Relaxed crystal structures

ScMnRh2 (Fm-3m), relaxed in PBE:
{"group": "Fm-3m", "cell": {"a": 6.266}, "sites": [["Mn", "4a", 0, 0, 0], ["Sc", "4b", 0.5, 0.5, 0.5], ["Rh", "8c", 0.25, 0.25, 0.25]]}

TiMnRh2 (Fm-3m), relaxed in PBE:
{"group": "Fm-3m", "cell": {"a": 6.145}, "sites": [["Mn", "4a", 0, 0, 0], ["Ti", "4b", 0.5, 0.5, 0.5], ["Rh", "8c", 0.25, 0.25, 0.25]]}

VMnRu2 (Fm-3m), relaxed in PBE:
{"group": "Fm-3m", "cell": {"a": 6.004}, "sites": [["Mn", "4a", 0, 0, 0], ["V", "4b", 0.5, 0.5, 0.5], ["Ru", "8c", 0.25, 0.25, 0.25]]}
